Relaxed structures: P4/mmm Ba2Nb5O9(001) on F-43m AlSb(110)

3 cells of Ba2Nb5O9(001) on 2 of AlSb(110), with [100] along [1-10]; the film is strained by +4.6% and −1.4% in the plane and −0.8% along its normal. The learned potential PET-MAD placed the film on the substrate, for up to three pairs of terminations. DFT then relaxed up to 6 Å on each side of the interface, with the rest of the substrate held and the rest of the film rigid, and the same atoms of each slab alone.

The interface (22 Al, 6 Ba, 15 Nb, 27 O and 22 Sb atoms), relaxed in r2SCAN+rVV10:
92
Lattice="4.3594 0 0 0 12.3304 0 0 0 50.4" pbc="T T F"
Sb 2.175 1.735 7.424
Sb 2.175 7.9 7.424
Al 4.353 0.486 8.234
Al 4.353 6.652 8.234
Al 2.182 3.056 9.752
Al 2.182 9.221 9.752
Sb 0.002 4.606 9.891
Sb 0.002 10.772 9.891
Sb 2.181 1.57 12.005
Sb 2.181 7.736 12.005
Al 4.359 0.02 12.05
Al 4.359 6.186 12.05
Al 2.18 3.083 14.207
Sb 0 4.624 14.207
Al 2.18 9.248 14.207
Sb 0 10.789 14.207
Al 0 0 16.387
Sb 2.18 1.541 16.387
Al 0 6.165 16.387
Sb 2.18 7.707 16.387
Al 2.18 3.083 18.567
Sb 0 4.624 18.567
Al 2.18 9.248 18.567
Sb 0 10.789 18.567
Al 0 0 20.746
Sb 2.18 1.541 20.746
Al 0 6.165 20.746
Sb 2.18 7.707 20.746
Al 2.18 3.083 22.926
Sb 0 4.624 22.926
Al 2.18 9.248 22.926
Sb 0 10.789 22.926
Al 4.339 0.032 25.082
Sb 2.159 1.582 25.138
Al 4.335 6.161 25.09
Sb 2.155 7.695 25.125
Sb 4.329 10.732 27.204
Al 2.16 3.123 27.341
Sb 4.338 4.689 27.313
Al 2.158 9.157 27.362
Al 4.222 0.546 28.673
Al 4.311 6.973 28.676
Sb 2.038 1.678 29.603
Sb 2.13 7.999 29.799
Ba 2.718 6.278 32.845
Ba 2.686 10.371 32.785
O 0.171 0.054 32.937
Ba 2.733 2.178 32.923
O 0.191 4.261 32.937
O 0.149 8.367 32.955
Nb 0.483 0.1 34.811
O 2.462 0.099 34.814
O 0.442 2.167 34.801
Nb 0.486 4.234 34.817
O 2.473 4.237 34.823
O 0.425 6.292 34.823
Nb 0.48 8.341 34.819
O 2.453 8.342 34.812
O 0.42 10.386 34.845
O 0.281 0.123 36.774
O 0.288 4.225 36.775
O 0.273 8.334 36.781
Ba 2.551 2.168 36.937
Ba 2.554 6.284 36.934
Ba 2.557 10.392 36.928
O 2.501 0.116 38.784
O 0.321 2.171 38.77
O 2.501 4.226 38.784
O 0.321 6.281 38.77
O 2.501 8.336 38.784
O 0.321 10.392 38.77
Nb 0.325 0.117 38.903
Nb 0.325 4.227 38.903
Nb 0.325 8.337 38.903
O 2.504 2.171 40.839
O 2.504 6.281 40.839
O 2.504 10.392 40.839
Nb 2.498 0.116 40.939
Nb 0.323 2.168 40.921
Nb 2.498 4.226 40.939
Nb 0.323 6.278 40.921
Nb 2.498 8.336 40.939
Nb 0.323 10.389 40.921
Nb 0.335 0.124 42.855
Nb 0.335 4.234 42.855
Nb 0.335 8.344 42.855
O 2.494 0.122 42.959
O 0.316 2.175 42.991
O 2.494 4.232 42.959
O 0.316 6.285 42.991
O 2.494 8.342 42.959
O 0.316 10.395 42.991

The strained slab of P4/mmm Ba2Nb5O9(001) alone (6 Ba, 15 Nb and 27 O atoms), relaxed in r2SCAN+rVV10:
48
Lattice="4.3594 0 0 0 12.3304 0 0 0 24" pbc="T T F"
O 0.281 0.123 6.955
O 0.283 4.237 6.955
O 0.287 8.344 6.956
Ba 2.51 2.177 7.092
Ba 2.506 6.287 7.091
Ba 2.507 10.397 7.092
Nb 0.319 0.123 8.89
O 2.478 0.123 8.874
O 0.315 2.179 8.88
Nb 0.319 4.233 8.89
O 2.479 4.233 8.874
O 0.314 6.289 8.883
Nb 0.317 8.343 8.89
O 2.481 8.343 8.874
O 0.314 10.399 8.882
O 0.3 0.125 10.855
O 0.301 4.234 10.855
O 0.302 8.345 10.856
Ba 2.487 2.179 11.032
Ba 2.487 6.289 11.032
Ba 2.487 10.399 11.032
O 0.301 2.18 12.848
O 0.301 6.29 12.848
O 0.301 10.4 12.848
O 2.481 0.124 12.863
O 2.481 4.234 12.863
O 2.481 8.344 12.863
Nb 0.305 0.125 12.982
Nb 0.305 4.235 12.982
Nb 0.305 8.345 12.982
O 2.484 2.179 14.917
O 2.484 6.29 14.917
O 2.484 10.4 14.917
Nb 2.478 0.124 15.018
Nb 0.303 2.177 15
Nb 2.478 4.234 15.018
Nb 0.303 6.287 15
Nb 2.478 8.344 15.018
Nb 0.303 10.397 15
Nb 0.315 0.132 16.934
Nb 0.315 4.242 16.934
Nb 0.315 8.352 16.934
O 2.474 0.13 17.037
O 2.474 4.24 17.037
O 2.474 8.35 17.037
O 0.296 2.183 17.07
O 0.296 6.293 17.07
O 0.296 10.403 17.07

The interface (22 Al, 6 Ba, 15 Nb, 27 O and 22 Sb atoms), relaxed in r2SCAN+rVV10:
92
Lattice="4.3594 0 0 0 12.3304 0 0 0 48" pbc="T T F"
Sb 2.175 1.735 6.655
Sb 2.175 7.9 6.655
Al 4.353 0.486 7.465
Al 4.353 6.652 7.465
Al 2.182 3.056 8.983
Al 2.182 9.221 8.983
Sb 0.002 4.606 9.121
Sb 0.002 10.772 9.121
Sb 2.181 1.57 11.236
Sb 2.181 7.736 11.236
Al 4.359 0.02 11.281
Al 4.359 6.186 11.281
Al 2.18 3.083 13.438
Sb 0 4.624 13.438
Al 2.18 9.248 13.438
Sb 0 10.789 13.438
Al 0 0 15.618
Sb 2.18 1.541 15.618
Al 0 6.165 15.618
Sb 2.18 7.707 15.618
Al 2.18 3.083 17.798
Sb 0 4.624 17.798
Al 2.18 9.248 17.798
Sb 0 10.789 17.798
Al 0 0 19.977
Sb 2.18 1.541 19.977
Al 0 6.165 19.977
Sb 2.18 7.707 19.977
Al 2.18 3.083 22.157
Sb 0 4.624 22.157
Al 2.18 9.248 22.157
Sb 0 10.789 22.157
Sb 2.178 1.384 24.199
Al 4.358 6.257 24.287
Sb 2.178 7.828 24.396
Al 4.358 12.217 24.445
Sb 4.357 4.42 26.248
Al 2.178 2.909 26.302
Al 2.177 9.449 26.588
Sb 4.357 11.002 26.894
Al 4.356 6.272 28.036
Sb 2.177 7.612 28.503
Sb 2.18 1.98 28.759
Al 0 0.443 29.194
O 4.356 12.119 30.964
O 2.175 9.948 31.207
Nb 2.182 3.745 31.306
O 4.355 3.732 31.277
O 2.175 5.796 31.255
Nb 2.177 7.873 31.329
O 4.356 7.865 31.286
Nb 2.179 11.972 31.322
O 2.172 1.685 31.394
Nb 4.354 3.767 33.297
Nb 2.178 5.815 33.309
Nb 4.358 7.875 33.292
Nb 2.178 9.949 33.264
O 4.357 9.948 33.317
Nb 4.355 11.993 33.262
Nb 2.18 1.725 33.377
O 4.357 1.704 33.38
O 4.357 5.819 33.371
Nb 2.177 3.774 35.308
Nb 2.177 7.877 35.28
Nb 2.178 11.978 35.277
O 4.357 3.769 35.447
O 2.177 5.828 35.439
O 4.357 7.892 35.436
O 2.177 9.933 35.399
O 4.357 11.976 35.362
O 2.177 1.706 35.488
Ba 0.001 1.713 37.269
Ba 0.001 5.823 37.269
Ba 0.001 9.933 37.269
O 2.175 3.765 37.421
O 2.175 7.875 37.421
O 2.175 11.986 37.421
O 2.183 1.709 39.39
Nb 2.182 3.765 39.388
O 4.356 3.766 39.407
O 2.183 5.819 39.39
Nb 2.182 7.875 39.388
O 4.356 7.876 39.407
O 2.183 9.93 39.39
Nb 2.182 11.985 39.388
O 4.356 11.986 39.407
Ba 0.01 1.712 41.176
Ba 0.01 5.822 41.176
Ba 0.01 9.932 41.176
O 2.166 3.762 41.342
O 2.166 7.872 41.342
O 2.166 11.982 41.342

The strained slab of P4/mmm Ba2Nb5O9(001) alone (6 Ba, 15 Nb and 27 O atoms), relaxed in r2SCAN+rVV10:
48
Lattice="4.3594 0 0 0 12.3304 0 0 0 24" pbc="T T F"
O 2.171 1.718 6.963
O 4.347 3.772 6.992
O 2.171 5.828 6.963
O 4.347 7.883 6.992
O 2.171 9.939 6.962
O 4.347 11.993 6.992
Nb 2.193 3.774 7.085
Nb 2.192 7.884 7.085
Nb 2.192 11.994 7.085
Nb 2.177 1.719 9.017
Nb 4.345 3.773 9.009
Nb 2.176 5.829 9.017
Nb 4.344 7.883 9.009
Nb 2.177 9.939 9.016
Nb 4.345 11.993 9.009
O 4.355 1.718 9.083
O 4.355 5.828 9.084
O 4.355 9.939 9.083
Nb 2.176 3.773 11.018
Nb 2.176 7.883 11.018
Nb 2.176 11.993 11.018
O 2.173 1.718 11.15
O 2.173 5.828 11.149
O 2.173 9.938 11.149
O 4.355 3.773 11.158
O 4.355 7.883 11.158
O 4.355 11.993 11.158
Ba 0.001 1.719 12.991
Ba 0.001 5.829 12.991
Ba 0.001 9.939 12.991
O 2.174 3.771 13.143
O 2.174 7.881 13.143
O 2.174 11.992 13.143
O 2.183 1.715 15.112
Nb 2.181 3.771 15.11
O 4.355 3.772 15.129
O 2.183 5.825 15.112
Nb 2.181 7.881 15.11
O 4.355 7.882 15.129
O 2.183 9.935 15.112
Nb 2.181 11.991 15.11
O 4.355 11.992 15.129
Ba 0.01 1.718 16.899
Ba 0.01 5.828 16.899
Ba 0.01 9.938 16.899
O 2.166 3.768 17.065
O 2.166 7.878 17.065
O 2.166 11.988 17.065
